Relaxed structures from a DFT study of these cases:
- methoxo(methyl)bis(methylcyclopentadienyl)hafnium adsorbed on a full inhibitor layer of butylphosphonic acid (bound by BuPO3H2 + OH* → PC4H10O3* + H2O; 3.4 per nm²) on amorphous SiO2 with 4.1 OH per nm²
- the reaction [C4H9O3P]H* + Hf(MeCp)2Me(OMe) → [C4H9O3P]Hf(MeCp)2(OMe)* + CH4 (Hf(MeCp)2Me(OMe) = methoxo(methyl)bis(methylcyclopentadienyl)hafnium) at a full inhibitor layer of butylphosphonic acid (bound by BuPO3H2 + OH* → PC4H10O3* + H2O; 3.4 per nm²) on amorphous SiO2 with 4.1 OH per nm²
- the reaction O-H* + Hf(MeCp)2Me(OMe) → O-Hf(MeCp)2Me* + MeOH (Hf(MeCp)2Me(OMe) = methoxo(methyl)bis(methylcyclopentadienyl)hafnium) at a full inhibitor layer of butylphosphonic acid (bound by BuPO3H2 + OH* → PC4H10O3* + H2O; 3.4 per nm²) on amorphous SiO2 with 4.1 OH per nm²
- the reaction O-H* + Hf(MeCp)2Me(OMe) → O-Hf(MeCp)2(OMe)* + CH4 (Hf(MeCp)2Me(OMe) = methoxo(methyl)bis(methylcyclopentadienyl)hafnium) at a full inhibitor layer of butylphosphonic acid (bound by BuPO3H2 + OH* → PC4H10O3* + H2O; 3.4 per nm²) on amorphous SiO2 with 4.1 OH per nm²
- methoxo(methyl)bis(methylcyclopentadienyl)hafnium adsorbed on a full inhibitor layer of butylphosphonic acid (bound by BuPO3H2 + OH* → PC4H10O3* + H2O; 3.4 per nm²), less one molecule per cell, on amorphous SiO2 with 4.1 OH per nm²
- the reaction [C4H9O3P]H* + Hf(MeCp)2Me(OMe) → [C4H9O3P]Hf(MeCp)2(OMe)* + CH4 (Hf(MeCp)2Me(OMe) = methoxo(methyl)bis(methylcyclopentadienyl)hafnium) at a full inhibitor layer of butylphosphonic acid (bound by BuPO3H2 + OH* → PC4H10O3* + H2O; 3.4 per nm²), less one molecule per cell, on amorphous SiO2 with 4.1 OH per nm²
- the reaction O-H* + Hf(MeCp)2Me(OMe) → O-Hf(MeCp)2(OMe)* + CH4 (Hf(MeCp)2Me(OMe) = methoxo(methyl)bis(methylcyclopentadienyl)hafnium) at a full inhibitor layer of butylphosphonic acid (bound by BuPO3H2 + OH* → PC4H10O3* + H2O; 3.4 per nm²), less one molecule per cell, on amorphous SiO2 with 4.1 OH per nm²
- the reaction O-H* + Hf(MeCp)2Me(OMe) → O-Hf(MeCp)2Me* + MeOH (Hf(MeCp)2Me(OMe) = methoxo(methyl)bis(methylcyclopentadienyl)hafnium) at a full inhibitor layer of butylphosphonic acid (bound by BuPO3H2 + OH* → PC4H10O3* + H2O; 3.4 per nm²), less one molecule per cell, on amorphous SiO2 with 4.1 OH per nm²

They can include metastable forms and reference structures, such as a clean host or a free molecule. Learned potentials proposed many of the starting structures, and made any amorphous part.

A slab (C34H77HfO71P5Si29), relaxed in r2SCAN+rVV10 with the first 34 atoms held:
217
Lattice="12.0481 0 0 -0.1842 12.0409 0 0 0 32.5" pbc="T T F"
H 6.495 8.504 6
H 1.397 2.37 6.221
H 5.891 4.253 6.189
H 11.44 11.547 6.236
O 0.269 11.591 6.618
O 0.771 2.226 6.933
O 8.161 3.645 7.092
H 10.633 4.226 7.212
Si 6.606 3.958 7.436
Si 6.571 8.685 7.449
Si 0.771 0.764 7.654
O 7.192 10.182 7.744
H 2.94 4.14 7.884
Si 9.444 3.98 8.027
O 5.941 2.668 8.148
O 7.549 7.546 8.092
O 5.076 8.57 8.086
O 2.237 0.405 8.21
O 6.488 5.182 8.481
O 9.145 0.083 8.704
O 11.695 0.874 8.784
O 9.067 5.368 8.81
O 3.884 10.753 8.875
O 9.703 2.679 8.951
Si 7.654 6.183 8.968
Si 7.948 10.878 9.001
Si 3.326 0.06 9.347
Si 10.2 1.178 9.301
Si 4.285 9.267 9.312
O 8.806 9.659 9.647
O 2.968 8.441 9.835
O 6.863 11.426 10.101
O 5.329 9.28 10.562
O 2.308 11.819 10.685
Si 2.94 4.28 9.335
O 2.917 5.873 9.491
O 4.475 1.161 9.66
Si 5.331 2.533 9.651
O 4.315 3.733 9.983
O 1.714 3.582 10.142
O 7.396 6.383 10.579
Si 2.826 7.035 10.573
O 6.513 2.695 10.757
O 10.252 1.024 10.9
Si 9.215 9.474 11.216
O 1.363 6.933 11.272
O 10.714 9.987 11.452
O 11.677 3.132 11.63
O 4.119 7.017 11.563
Si 1.227 3.31 11.675
Si 7.119 11.482 11.693
O 9.033 3.139 11.765
O 8.993 7.979 11.791
Si 4.955 8.392 11.906
Si 10.386 2.229 11.991
Si 7.555 2.516 11.976
Si 7.679 7.041 12.041
Si 1.993 0.342 12.115
O 7.749 0.914 12.143
O 8.276 10.452 12.088
O 2.006 1.975 12.216
O 0.286 11.915 12.27
O 6.409 7.974 12.473
O 1.525 4.668 12.554
Si 1.019 6.2 12.668
O 3.874 9.283 12.737
Si 11.43 10.674 12.729
O 5.887 11.058 12.655
O 11.522 6.42 13.165
O 0.365 9.461 13.211
O 2.708 11.638 13.242
O 7.941 6.022 13.316
O 10.532 1.635 13.45
O 7.053 3.037 13.443
O 1.834 7.139 13.767
Si 3.32 10.287 13.872
O 10.415 11.208 13.87
H 3.562 6.966 14.252
O 4.514 7.184 14.31
Si 1.112 8.542 14.29
Si 5.868 11.337 14.252
O 6.083 0.867 14.421
Si 10.102 0.574 14.664
Si 7.182 2.005 14.69
Si 11.048 6.794 14.693
O 9.512 7.307 14.829
O 4.541 10.683 14.848
O 8.623 1.355 14.914
Si 8.125 6.361 14.939
O 2.302 9.467 14.858
O 7.148 10.598 14.978
O 0.829 3.541 15.099
H 1.548 2.024 15.217
O 6.768 7.274 15.236
O -0.047 7.988 15.291
O 1.619 1.069 15.506
O 11.24 5.449 15.554
P 5.295 6.918 15.647
O 11.182 1.091 15.804
H 9.08 8.662 15.815
H 4.449 4.037 15.9
O 4.198 3.073 15.952
O 9.306 11.438 15.991
O 6.665 2.673 16.113
P 0.272 4.444 16.132
H 2.257 5.693 16.092
H -0.011 10.555 16.099
O 5.076 5.541 16.158
O 8.34 5.469 16.245
H 4.884 9.146 16.245
P 8.094 10.589 16.224
P 0.477 0.798 16.542
O 8.528 9.121 16.491
P 5.229 2.263 16.806
H 2.736 7.976 16.78
C 4.872 8.209 16.803
O 4.98 0.817 16.855
C 1.573 5.415 16.899
H 1.511 10.882 16.919
C 0.441 11.102 16.931
H 7.962 3.366 17.026
H 9.238 1.555 17.202
O 11.483 3.777 17.256
H 1.174 6.338 17.325
H 6.711 12.026 17.43
H 10.359 7.648 17.509
C 3.539 8.033 17.516
H 5.679 8.249 17.53
H 11.928 2.86 17.551
H 2.335 3.535 17.623
H 6.316 10.374 17.738
C 7.167 11.057 17.657
O 0.531 1.656 17.772
O 8.577 3.414 17.79
H 11.348 6.25 17.947
H 3.384 10.134 17.947
C 2.31 4.574 17.956
H 3.351 4.907 17.976
C 8.986 2.08 18.117
H 5.846 6.094 18.069
H 3.538 7.087 18.063
H 7.501 8.241 18.233
C 10.498 6.858 18.254
H -0.122 9.555 18.278
C 11.865 10.65 18.256
H 10.795 10.883 18.258
Hf 8.77 5.488 18.425
C 5.342 2.925 18.467
H 5.124 3.993 18.452
C 3.251 9.183 18.477
H 8.173 1.578 18.637
H 9.854 2.13 18.764
H 6.377 2.815 18.804
H 2.198 9.133 18.77
H 8.868 11.714 18.818
C 6.537 6.325 18.864
H 3.373 2.219 19.044
C 7.396 7.454 18.96
C 7.977 11.095 18.952
H 10.627 3.906 19.241
H 10.784 7.346 19.184
H 8.339 10.096 19.188
H 0.638 4.557 19.315
H 4.661 1.096 19.363
C 4.404 2.157 19.406
C 1.722 4.657 19.361
H 1.564 11.164 19.408
H 5.18 9.176 19.495
C 0.475 11.216 19.515
H 0.423 0.235 19.609
H 1.712 6.825 19.603
C 4.114 9.165 19.731
H 6.838 0.515 19.821
H 2.067 3.795 19.937
C 6.808 5.493 19.971
H 9.659 8.887 20.022
C 10.036 4.318 20.062
C 2.098 5.931 20.103
C 8.168 7.328 20.143
C 7.153 11.627 20.122
H 6.347 4.549 20.201
H 3.186 6.033 20.171
H 3.93 8.265 20.322
H 6.348 10.92 20.343
H 3.904 10.032 20.362
H 8.553 2.664 20.556
H 11.498 5.887 20.744
C 7.807 6.109 20.745
H 0.269 9.401 20.696
C 4.473 2.644 20.848
C 9.129 8.285 20.757
C 0.042 10.469 20.768
C 9.245 3.419 20.903
H 4.189 3.701 20.898
H 11.014 10.566 20.93
C 10.768 5.139 21.014
H 1.702 5.928 21.12
H 8.963 0.569 21.181
H 5.511 2.588 21.203
H 2.536 1.855 21.419
H 9.868 7.746 21.351
H 8.596 8.962 21.429
C 7.988 11.879 21.369
H 8.249 5.709 21.642
H 0.541 10.861 21.656
H 8.465 10.965 21.723
H 3.884 0.772 21.765
C 3.574 1.821 21.76
H 7.553 0.223 22.181
C 9.437 3.733 22.226
C 10.399 4.799 22.289
H 3.6 2.184 22.789
H 8.006 2.394 23.096
H 10.755 5.261 23.202
C 8.757 3.121 23.406
H 8.257 3.874 24.023
H 9.47 2.605 24.057

A slab (C20H57O70P5Si29), relaxed in r2SCAN+rVV10 with the first 34 atoms held:
181
Lattice="12.0481 0 0 -0.1842 12.0409 0 0 0 30" pbc="T T F"
H 6.495 8.504 6
H 1.397 2.37 6.221
H 5.891 4.253 6.189
H 11.44 11.547 6.236
O 0.269 11.591 6.618
O 0.771 2.226 6.933
O 8.161 3.645 7.092
H 10.633 4.226 7.212
Si 6.606 3.958 7.436
Si 6.571 8.685 7.449
Si 0.771 0.764 7.654
O 7.192 10.182 7.744
H 2.94 4.14 7.884
Si 9.444 3.98 8.027
O 5.941 2.668 8.148
O 7.549 7.546 8.092
O 5.076 8.57 8.086
O 2.237 0.405 8.21
O 6.488 5.182 8.481
O 9.145 0.083 8.704
O 11.695 0.874 8.784
O 9.067 5.368 8.81
O 3.884 10.753 8.875
O 9.703 2.679 8.951
Si 7.654 6.183 8.968
Si 7.948 10.878 9.001
Si 3.326 0.06 9.346
Si 10.2 1.178 9.301
Si 4.285 9.267 9.312
O 8.806 9.659 9.647
O 2.968 8.441 9.835
O 6.863 11.426 10.101
O 5.329 9.28 10.562
O 2.308 11.819 10.685
Si 2.988 4.303 9.333
O 2.987 5.897 9.483
O 4.472 1.165 9.663
Si 5.347 2.526 9.657
O 4.358 3.748 9.984
O 1.777 3.609 10.157
O 7.304 6.475 10.512
Si 2.845 7.032 10.593
O 6.517 2.673 10.784
O 10.323 1.086 10.9
Si 9.202 9.486 11.214
O 1.411 6.819 11.324
O 10.691 10.016 11.451
O 11.723 3.25 11.573
O 4.131 7.043 11.594
Si 1.288 3.318 11.679
O 9.015 7.976 11.743
Si 7.104 11.483 11.715
O 9.04 3.165 11.774
Si 10.447 2.334 11.942
Si 4.985 8.398 11.924
O 7.899 0.884 12.031
Si 7.595 2.457 11.968
Si 7.682 7.076 11.954
Si 2.01 0.313 12.124
O 8.193 10.378 12.1
O 1.995 1.944 12.212
O 0.315 11.864 12.287
O 6.42 7.946 12.53
O 1.671 4.582 12.653
Si 11.464 10.617 12.732
Si 1.152 6.121 12.77
O 5.891 11.292 12.781
O 4.006 9.259 12.886
O 8.042 5.892 12.976
O 0.364 9.387 13.19
O 11.668 6.149 13.34
O 2.728 11.618 13.257
O 10.728 1.749 13.4
O 7.036 2.814 13.471
H 5.717 4.214 13.703
O 1.896 7.16 13.795
O 10.457 11.201 13.862
O 5.314 5.063 13.961
Si 3.351 10.289 13.954
Si 1.121 8.511 14.317
Si 5.906 11.361 14.425
Si 10.263 0.626 14.471
O 9.289 4.167 14.529
Si 8.533 5.573 14.477
O 8.694 0.937 14.674
H 4.295 7.237 14.736
Si 7.403 1.882 14.79
O 6.169 0.843 14.932
Si 11.25 6.558 14.87
O 2.27 9.496 14.884
O 9.63 6.728 14.953
O 7.105 10.441 14.997
O 4.514 10.759 14.958
O -0.065 7.961 15.29
H 9.653 3.92 15.444
P 5.654 5.468 15.456
O 7.238 5.711 15.471
C 4.871 7.074 15.651
H 5.656 7.833 15.694
H 8.757 8.091 15.733
O 11.089 0.991 15.802
O 11.805 5.442 15.901
O 7.479 2.825 16.099
H 0.762 11.158 16.094
O 8.007 8.483 16.216
P 7.96 10.061 16.291
O 9.275 10.718 16.296
O 5.235 4.478 16.467
H 3.226 6.32 16.828
H 3.374 8.073 16.811
O 10.198 3.772 16.879
C 3.947 7.142 16.874
H 11.491 10.431 17.005
H 3.002 11.405 17.025
C 0.261 11.151 17.068
P 11.734 0.72 17.211
P 11.284 4.729 17.243
H 5.257 2.929 17.337
O 0.722 1.753 17.5
P 7.284 2.47 17.643
H 5.959 9.882 17.557
H 0.586 3.06 17.736
H 9.944 6.617 17.736
C 6.942 10.332 17.727
O 5.74 2.189 17.779
H 6.817 11.413 17.827
O 0.473 4.127 17.909
H 7.48 4.82 17.896
O 8.077 1.286 18.045
H 0.395 7.325 17.951
C 2.605 11.537 18.037
H 9.66 0.921 18.073
H 1.471 9.716 18.085
H 2.625 0.565 18.165
H 5.34 6.227 18.234
C 4.677 7.096 18.212
C 1.28 10.794 18.153
O 10.609 0.667 18.277
C 10.716 6.067 18.291
H 5.317 7.979 18.309
C 7.656 3.965 18.552
H 8.726 3.922 18.755
C 11.814 7.009 18.79
H 7.752 8.663 18.818
H 10.712 8.857 18.752
H 3.852 9.981 18.889
C 7.628 9.74 18.968
H 8.635 10.166 19.048
C 3.624 11.039 19.047
H 4.554 11.602 18.971
H 10.203 5.595 19.133
H 0.845 10.962 19.145
H 3.139 6.087 19.35
C 3.708 7.019 19.383
H 2.991 7.845 19.359
H 0.416 6.455 19.473
C 11.249 8.245 19.487
H 5.784 4.149 19.617
C 6.852 4.094 19.847
H 0.038 8.853 19.838
H 6.669 0.074 19.998
H 7.11 6.219 20.018
H 3.255 11.145 20.072
H 5.837 9.656 20.165
H 4.232 7.064 20.34
H 9.411 7.441 20.339
C 6.875 9.988 20.274
H 6.99 3.199 20.463
C 7.268 5.328 20.638
C 10.33 7.933 20.661
C 6.917 11.439 20.736
H 8.344 5.282 20.84
H 7.949 11.761 20.897
H 7.319 9.35 21.045
H 10.042 8.847 21.182
H 10.824 7.278 21.384
H 6.369 11.568 21.671
H 5.431 5.491 21.777
C 6.509 5.466 21.95
H 6.785 6.381 22.477
H 6.717 4.623 22.611

A slab (C34H77HfO71P5Si29), relaxed in r2SCAN+rVV10 with the first 34 atoms held:
217
Lattice="12.0481 0 0 -0.1842 12.0409 0 0 0 32.5" pbc="T T F"
H 6.495 8.504 6
H 1.397 2.37 6.221
H 5.891 4.253 6.189
H 11.44 11.547 6.236
O 0.269 11.591 6.618
O 0.771 2.226 6.933
O 8.161 3.645 7.092
H 10.633 4.226 7.212
Si 6.606 3.958 7.436
Si 6.571 8.685 7.449
Si 0.771 0.764 7.654
O 7.192 10.182 7.744
H 2.94 4.14 7.884
Si 9.444 3.98 8.027
O 5.941 2.668 8.148
O 7.549 7.546 8.092
O 5.076 8.57 8.086
O 2.237 0.405 8.21
O 6.488 5.182 8.481
O 9.145 0.083 8.704
O 11.695 0.874 8.784
O 9.067 5.368 8.81
O 3.884 10.753 8.875
O 9.703 2.679 8.951
Si 7.654 6.183 8.968
Si 7.948 10.878 9.001
Si 3.326 0.06 9.347
Si 10.2 1.178 9.301
Si 4.285 9.267 9.312
O 8.806 9.659 9.647
O 2.968 8.441 9.835
O 6.863 11.426 10.101
O 5.329 9.28 10.562
O 2.308 11.819 10.685
Si 2.985 4.299 9.334
O 2.96 5.892 9.494
O 4.471 1.166 9.662
Si 5.348 2.525 9.658
O 4.36 3.75 9.985
O 1.774 3.585 10.143
O 7.311 6.466 10.515
Si 2.826 7.034 10.599
O 6.526 2.657 10.782
O 10.328 1.094 10.905
Si 9.194 9.491 11.217
O 1.389 6.824 11.337
O 10.673 10.042 11.463
O 11.73 3.249 11.594
O 4.122 7.039 11.588
Si 1.296 3.311 11.672
O 9.02 7.979 11.739
Si 7.098 11.491 11.71
O 9.044 3.163 11.797
Si 4.987 8.387 11.916
Si 10.452 2.332 11.961
Si 7.598 2.452 11.976
Si 7.695 7.069 11.955
Si 2.012 0.309 12.126
O 7.914 0.879 12.057
O 8.166 10.367 12.099
O 2 1.938 12.205
O 0.321 11.855 12.311
O 6.422 7.931 12.524
O 1.706 4.583 12.625
O 5.853 11.328 12.738
Si 1.157 6.107 12.785
Si 11.439 10.631 12.755
O 4.005 9.256 12.868
O 8.091 5.891 12.973
O 0.296 9.375 13.236
O 2.742 11.621 13.25
O 10.725 1.764 13.433
O 11.704 6.064 13.435
O 7.015 2.827 13.463
H 5.695 4.328 13.557
O 5.338 5.209 13.769
O 1.905 7.168 13.783
Si 3.351 10.283 13.938
O 10.424 11.243 13.861
Si 1.108 8.5 14.325
Si 5.898 11.371 14.38
Si 10.242 0.653 14.51
Si 8.527 5.593 14.498
O 9.237 4.164 14.635
H 4.223 7.351 14.582
O 8.69 1.025 14.765
Si 7.363 1.931 14.81
H 2.725 3.602 14.826
O 6.166 0.841 14.923
O 2.259 9.499 14.859
O 7.125 10.438 14.873
O 4.524 10.746 14.934
Si 11.27 6.503 14.957
O 9.644 6.723 14.98
H 1.509 2.325 15.096
H 3.244 1.974 15.318
P 5.593 5.603 15.285
O -0.027 7.915 15.332
C 2.466 2.731 15.423
O 7.177 5.772 15.419
H 5.668 7.972 15.391
C 4.868 7.231 15.456
H 9.522 4.027 15.598
H 8.707 8.07 15.792
O 11.087 0.96 15.862
O 7.335 2.909 16.099
O 11.756 5.413 16.06
O 5.032 4.629 16.241
O 7.93 8.489 16.211
P 7.938 10.07 16.199
O 9.284 10.658 16.191
H 2.152 11.498 16.258
H 2.376 3.021 16.469
H 11.77 10.63 16.579
H 3.195 6.7 16.709
C 4.029 7.411 16.729
H 3.587 8.411 16.682
H 4.958 3.159 17.052
O 9.847 4.217 17.135
H 4.565 0.052 17.309
C 2.234 11.779 17.312
P 11.272 0.684 17.406
H 2.211 0.806 17.355
H 5.906 9.98 17.371
O 5.363 2.396 17.542
P 11.045 5.05 17.482
C 6.857 10.493 17.542
H 6.671 11.57 17.474
P 6.907 2.674 17.619
C 11.824 11.091 17.569
H 9.678 7.011 17.712
H 11.399 7.387 17.737
H 3.879 10.439 17.681
C 3.633 11.493 17.822
O 0.115 1.799 17.895
H 6.844 5.026 17.893
C 4.78 7.259 18.047
H 5.694 7.865 18.029
H 9.059 1.12 18.078
C 10.641 6.7 18.131
C 1.194 11.027 18.126
O 9.939 0.6 18.153
O 7.621 1.501 18.19
H 5.098 6.22 18.163
H 1.475 9.967 18.181
H 11.128 10.526 18.192
H 2.763 4.422 18.326
O 0.011 4.431 18.412
C 7.155 4.189 18.517
H 8.226 4.287 18.675
H 3.414 1.873 18.869
C 7.428 10.167 18.919
H 3.713 11.706 18.892
H 7.59 9.086 19.004
H 8.405 10.65 19.022
H 1.208 11.411 19.149
H 2.987 7.065 19.237
C 3.909 7.651 19.233
H 3.63 8.707 19.19
H 9.808 3.463 19.338
C 2.683 3.935 19.287
C 2.984 2.577 19.562
H 5.32 4.216 19.67
C 10.626 6.811 19.652
H 9.619 8.716 19.691
Hf 0.495 2.743 19.755
C 6.399 4.17 19.849
H 11.366 8.82 19.785
H 6.325 11.707 19.92
H 11.561 6.394 20.036
H 5.543 10.133 19.956
C 6.513 10.635 20.045
H 9.819 6.201 20.07
C 10.499 8.248 20.14
H 6.721 6.269 20.201
H 4.418 7.474 20.183
H 6.589 3.226 20.374
C 10.017 3.175 20.358
O 0.206 1.009 20.53
C 2.181 4.51 20.47
H 1.811 5.518 20.581
H 8.592 1.526 20.67
C 6.826 5.323 20.749
H 10.495 11.771 20.84
C 2.717 2.325 20.933
H 0.069 11.035 20.904
H 2.802 0.183 21.016
H 7.89 5.209 20.985
C 9.348 2.188 21.075
H 11.384 4.768 21.14
C 11.012 3.754 21.229
C 11.536 11.933 21.153
C 7.118 10.362 21.414
C 2.197 3.516 21.482
H 8.073 10.882 21.525
H 7.304 9.294 21.557
C 2.966 1.048 21.661
C 10.412 8.33 21.658
H 4.944 5.46 21.817
H 3.999 1.007 22.018
C 6.011 5.369 22.034
H 9.541 7.783 22.027
H 10.328 9.363 22.001
H 11.297 7.892 22.126
H 11.732 0.015 22.241
H 6.462 10.698 22.219
C 9.845 2.156 22.404
H 2.306 0.951 22.524
C 10.86 3.097 22.495
H 1.862 3.642 22.501
H 6.153 4.452 22.611
H 6.304 6.209 22.667
H 9.622 0.192 23.281
H 11.441 3.312 23.384
C 9.37 1.238 23.484
H 8.282 1.282 23.589
H 9.806 1.501 24.449

A slab (C33H73HfO71P5Si29), relaxed in r2SCAN+rVV10 with the first 34 atoms held:
212
Lattice="12.0481 0 0 -0.1842 12.0409 0 0 0 32.5" pbc="T T F"
H 6.495 8.504 6
H 1.397 2.37 6.221
H 5.891 4.253 6.189
H 11.44 11.547 6.236
O 0.269 11.591 6.618
O 0.771 2.226 6.933
O 8.161 3.645 7.092
H 10.633 4.226 7.212
Si 6.606 3.958 7.436
Si 6.571 8.685 7.449
Si 0.771 0.764 7.654
O 7.192 10.182 7.744
H 2.94 4.14 7.884
Si 9.444 3.98 8.027
O 5.941 2.668 8.148
O 7.549 7.546 8.092
O 5.076 8.57 8.086
O 2.237 0.405 8.21
O 6.488 5.182 8.481
O 9.145 0.083 8.704
O 11.695 0.874 8.784
O 9.067 5.368 8.81
O 3.884 10.753 8.875
O 9.703 2.679 8.951
Si 7.654 6.183 8.968
Si 7.948 10.878 9.001
Si 3.326 0.06 9.347
Si 10.2 1.178 9.301
Si 4.285 9.267 9.312
O 8.806 9.659 9.647
O 2.968 8.441 9.835
O 6.863 11.426 10.101
O 5.329 9.28 10.562
O 2.308 11.819 10.685
Si 2.995 4.299 9.331
O 2.998 5.894 9.469
O 4.473 1.162 9.66
Si 5.352 2.52 9.66
O 4.364 3.743 9.988
O 1.778 3.606 10.151
O 7.304 6.467 10.511
Si 2.84 7.026 10.58
O 6.518 2.643 10.798
O 10.32 1.096 10.906
Si 9.181 9.486 11.22
O 1.393 6.804 11.284
O 10.652 10.056 11.469
O 11.72 3.247 11.573
O 4.123 7.034 11.585
Si 1.286 3.316 11.672
O 9.014 7.971 11.741
Si 7.089 11.484 11.713
O 9.028 3.162 11.803
Si 4.982 8.385 11.915
Si 10.442 2.339 11.956
Si 7.59 2.437 11.993
Si 7.687 7.06 11.954
Si 2.001 0.314 12.12
O 7.919 0.867 12.064
O 8.144 10.349 12.102
O 1.993 1.944 12.209
O 0.304 11.874 12.286
O 6.415 7.922 12.526
O 1.666 4.584 12.639
Si 1.125 6.116 12.735
O 5.844 11.334 12.745
Si 11.427 10.653 12.75
O 3.992 9.255 12.857
O 8.076 5.868 12.96
O 0.29 9.401 13.221
O 2.717 11.613 13.248
O 11.639 6.134 13.3
O 10.717 1.796 13.439
O 7.007 2.796 13.488
H 5.703 4.258 13.553
O 5.324 5.134 13.746
O 1.865 7.168 13.745
Si 3.329 10.274 13.931
O 10.433 11.276 13.868
Si 1.081 8.5 14.302
Si 5.884 11.351 14.388
Si 10.247 0.684 14.515
Si 8.502 5.556 14.484
H 4.147 7.254 14.516
O 9.207 4.126 14.635
O 8.685 1.002 14.781
Si 7.356 1.906 14.843
O 2.241 9.482 14.849
Si 11.246 6.499 14.851
O 7.095 10.396 14.877
O 4.503 10.732 14.926
O 6.163 0.813 14.956
O 9.621 6.679 14.97
H 5.607 7.934 15.248
P 5.561 5.564 15.252
O -0.07 7.902 15.284
O 7.146 5.733 15.396
C 4.821 7.188 15.373
H 9.56 3.996 15.574
O 11.836 5.328 15.812
H 8.578 7.959 15.846
O 11.056 0.989 15.89
H 2.126 11.742 16.024
O 7.332 2.87 16.142
O 9.301 10.436 16.124
O 5.001 4.612 16.232
O 7.79 8.398 16.214
P 7.91 9.978 16.187
H 11.639 10.618 16.408
H 3.592 8.427 16.59
H 3.18 6.722 16.697
C 4.022 7.424 16.662
H 4.471 0.331 17.105
H 5.02 3.282 17.148
O 10.046 4.132 17.092
C 2.157 11.918 17.105
H 2.01 0.905 17.261
P 11.316 4.901 17.287
P 11.175 0.582 17.421
H 10.44 7.131 17.376
H 5.887 10.085 17.37
C 11.796 11.014 17.413
C 6.887 10.497 17.546
H 6.798 11.587 17.489
H 1.56 9.929 17.635
H 3.883 10.712 17.558
C 3.568 11.755 17.64
O 5.404 2.551 17.709
P 6.961 2.732 17.691
H 7.05 5.101 17.811
C 1.217 10.956 17.816
H 5.752 7.883 17.859
O 0.405 4.205 18.001
C 11.077 6.532 18.037
H 0.016 7.01 18.016
C 4.816 7.323 17.958
O 9.792 0.35 18.05
H 9.004 0.998 18.122
O 11.932 1.675 18.107
H 5.098 6.28 18.128
H 11.191 10.377 18.063
O 7.638 1.566 18.311
C 7.343 4.289 18.479
H 8.427 4.331 18.585
H 3.789 0 18.693
C 7.4 10.103 18.931
H 1.304 11.127 18.887
H 3.73 8.885 19.004
H 7.454 9.011 19.015
C 4.016 7.839 19.147
H 8.416 10.487 19.061
H 3.312 4.522 19.19
H 3.099 7.26 19.279
H 10.038 2.964 19.374
H 9.442 6.276 19.401
C 10.494 6.571 19.442
H 10.074 8.68 19.432
Hf 0.71 2.865 19.698
H 5.549 4.272 19.676
H 1.137 5.981 19.747
C 6.625 4.396 19.827
O 1.701 1.183 19.936
H 6.62 6.549 19.861
H 5.476 10.307 19.871
H 6.468 11.755 19.924
C 2.66 4.387 20.045
H 11.666 8.268 20.045
C 6.499 10.666 20.027
H 10.992 5.841 20.083
H 4.581 7.771 20.078
C 10.613 7.961 20.061
H 4.275 2.052 20.285
C 1.514 5.17 20.346
C 10.403 2.9 20.394
H 11.158 0.778 20.484
H 6.946 3.574 20.477
C 6.865 5.723 20.537
H 7.926 5.826 20.77
H 2.651 11.753 20.817
C 1.89 0.252 20.954
C 10.985 1.718 20.993
H 0.893 11.55 20.957
C 2.835 3.435 21.082
C 3.996 2.514 21.234
H 9.497 4.679 21.375
C 6.976 10.284 21.42
C 9.96 3.708 21.47
C 0.924 4.646 21.504
H 9.026 7.747 21.524
C 10.083 8.017 21.486
H 6.999 9.198 21.543
H 4.861 3.076 21.595
H 4.981 5.735 21.616
H 7.985 10.661 21.603
C 6.051 5.835 21.819
H 1.899 0.714 21.948
C 1.731 3.562 21.949
H 10.182 9.017 21.912
H 3.795 1.73 21.96
H 0.026 4.993 21.986
H 10.627 7.322 22.131
H 6.322 10.693 22.192
H 6.21 6.795 22.314
C 10.909 1.855 22.394
H 6.33 5.048 22.525
C 10.269 3.077 22.673
H 1.548 2.967 22.832
H 11.372 11.928 22.959
C 11.396 0.871 23.404
H 10.094 3.48 23.662
H 0.297 1.177 23.858
H 10.679 0.763 24.22
